Relaxed structures: I41/amd Sn(110) on C2/m NbSb2(20-1)

8 cells of Sn(110) on 4 of NbSb2(20-1), with [1-1-1] along [1-32]; the film is strained by +3.4% and −1.7% in the plane and −0.5% along its normal. The learned potential PET-MAD placed the film on the substrate, for up to three pairs of terminations. DFT then relaxed up to 6 Å on each side of the interface, with the rest of the substrate held and the rest of the film rigid, and the same atoms of each slab alone.

The interface (Nb24Sb48Sn48), relaxed in r2SCAN+rVV10:
120
Lattice="-5.4868 7.3045 0 -9.1446 -7.3045 0 0 0 40.32" pbc="T T F"
Sb -12.808 -0.784 7.373
Sb -9.15 -0.784 7.373
Sb -5.492 -0.784 7.373
Sb -1.834 -0.784 7.373
Sb -9.149 -4.891 7.624
Sb -10.978 2.414 7.624
Sb -7.32 2.414 7.624
Sb -3.662 2.414 7.624
Nb -10.981 -2.781 8.444
Nb -7.323 -2.781 8.444
Nb -3.665 -2.781 8.444
Nb -5.494 4.524 8.444
Nb -9.149 -7.18 9.541
Nb -10.978 0.125 9.541
Nb -7.32 0.125 9.541
Nb -3.662 0.125 9.541
Sb -7.322 -5.094 10.088
Sb -9.151 2.211 10.088
Sb -5.493 2.211 10.088
Sb -1.835 2.211 10.088
Sb -12.806 -1.945 10.473
Sb -9.149 -1.945 10.473
Sb -5.491 -1.945 10.473
Sb -7.32 5.359 10.473
Sb -10.973 -0.048 12.449
Sb -7.316 -0.048 12.449
Sb -3.658 -0.048 12.449
Sb -5.487 7.257 12.449
Sb -10.973 -4.207 12.769
Sb -7.316 -4.207 12.769
Sb -9.145 3.098 12.769
Sb -5.487 3.098 12.769
Nb -12.802 -2.124 13.404
Nb -9.145 -2.124 13.404
Nb -5.487 -2.124 13.404
Nb -7.316 5.181 13.404
Nb -12.802 0.809 14.557
Nb -9.145 0.809 14.557
Nb -5.487 0.809 14.557
Nb -1.829 0.809 14.557
Sb -9.145 -4.412 15.192
Sb -10.973 2.892 15.192
Sb -7.316 2.892 15.192
Sb -3.658 2.892 15.192
Sb -10.973 -1.267 15.512
Sb -7.316 -1.267 15.512
Sb -3.658 -1.267 15.512
Sb -5.487 6.038 15.512
Sb -12.803 0.625 17.529
Sb -9.159 0.607 17.516
Sb -5.504 0.614 17.496
Sb -1.842 0.628 17.504
Sb -9.16 -3.553 17.907
Sb -5.496 -3.56 17.88
Sb -7.29 3.759 17.878
Sb -3.665 3.756 17.909
Nb -7.328 -1.469 18.44
Nb -3.671 -1.464 18.448
Nb -10.988 -1.456 18.49
Nb -5.488 5.864 18.477
Nb -9.168 -5.802 19.637
Nb -7.323 1.466 19.587
Nb -3.708 1.467 19.585
Nb -10.94 1.472 19.657
Sb -9.149 3.576 20.349
Sb -7.288 -3.783 20.422
Sb -5.558 3.549 20.432
Sb -11.054 -3.78 20.455
Sb -5.509 -0.609 20.508
Sb -12.812 -0.522 20.534
Sb -1.853 -0.531 20.47
Sb -9.111 -0.629 20.557
Sn -4.029 1.996 22.522
Sn -9.219 -5.28 22.585
Sn -7.083 1.488 22.557
Sn -10.656 1.36 22.654
Sn -7.225 -1.907 22.768
Sn -12.46 -2.102 22.973
Sn -9.055 4.097 23.192
Sn -1.924 -0.397 23.317
Sn -9.883 -2.857 24.339
Sn -12.848 0.796 24.63
Sn -8.793 0.032 24.783
Sn -6.016 -3.707 24.92
Sn -4.466 -0.716 24.91
Sn -5.488 5.483 24.984
Sn -7.045 2.966 25.096
Sn -2.682 2.281 25.162
Sn -9.707 -6.416 26.77
Sn -8.417 -3.571 26.905
Sn -6.845 -0.855 26.94
Sn -11.048 0.057 26.907
Sn -5.098 1.804 26.941
Sn -9.436 2.795 26.879
Sn -12.621 -2.637 27.007
Sn -2.499 -1.703 26.965
Sn -6.65 -5.144 28.938
Sn -10.994 -4.231 28.938
Sn -5.05 -2.404 28.938
Sn -9.394 -1.491 28.938
Sn -13.737 -0.578 28.938
Sn -3.45 0.335 28.938
Sn -7.793 1.248 28.938
Sn -6.193 3.987 28.938
Sn -8.825 -4.688 31.084
Sn -7.225 -1.949 31.084
Sn -11.569 -1.036 31.084
Sn -1.281 -0.123 31.084
Sn -5.625 0.79 31.084
Sn -9.968 1.703 31.084
Sn -4.024 3.529 31.084
Sn -8.368 4.442 31.084
Sn -5.846 -3.772 33.015
Sn -10.19 -2.859 33.015
Sn -4.246 -1.033 33.015
Sn -8.589 -0.12 33.015
Sn -12.933 0.793 33.015
Sn -2.646 1.706 33.015
Sn -6.989 2.62 33.015
Sn -5.389 5.359 33.015

The strained slab of I41/amd Sn(110) alone (Sn48), relaxed in r2SCAN+rVV10:
48
Lattice="-5.4868 7.3045 0 -9.1446 -7.3045 0 0 0 24" pbc="T T F"
Sn -9.498 -5.078 6.929
Sn -7.899 -2.34 6.929
Sn -12.243 -1.425 6.929
Sn -1.955 -0.513 6.928
Sn -6.298 0.4 6.929
Sn -10.64 1.313 6.925
Sn -4.7 3.139 6.926
Sn -9.042 4.051 6.928
Sn -6.008 -3.697 8.799
Sn -10.352 -2.783 8.8
Sn -4.407 -0.958 8.8
Sn -8.752 -0.043 8.798
Sn -13.092 0.871 8.798
Sn -2.809 1.783 8.798
Sn -7.151 2.696 8.8
Sn -5.55 5.435 8.799
Sn -8.402 -3.565 10.984
Sn -2.457 -1.74 10.983
Sn -6.801 -0.827 10.983
Sn -11.144 0.087 10.983
Sn -0.856 0.999 10.981
Sn -5.2 1.912 10.983
Sn -9.543 2.826 10.983
Sn -3.601 4.652 10.983
Sn -6.679 -5.082 13
Sn -11.023 -4.169 13
Sn -5.079 -2.343 13
Sn -9.422 -1.43 13
Sn -13.766 -0.517 13
Sn -3.478 0.396 13
Sn -7.822 1.309 13
Sn -6.222 4.048 13
Sn -8.854 -4.627 15.146
Sn -7.254 -1.888 15.146
Sn -11.598 -0.975 15.146
Sn -1.31 -0.062 15.146
Sn -5.654 0.851 15.146
Sn -9.997 1.764 15.146
Sn -4.053 3.591 15.146
Sn -8.397 4.503 15.146
Sn -5.875 -3.711 17.077
Sn -10.219 -2.798 17.077
Sn -4.275 -0.971 17.077
Sn -8.618 -0.058 17.077
Sn -12.962 0.855 17.077
Sn -2.674 1.768 17.077
Sn -7.018 2.681 17.077
Sn -5.418 5.42 17.077
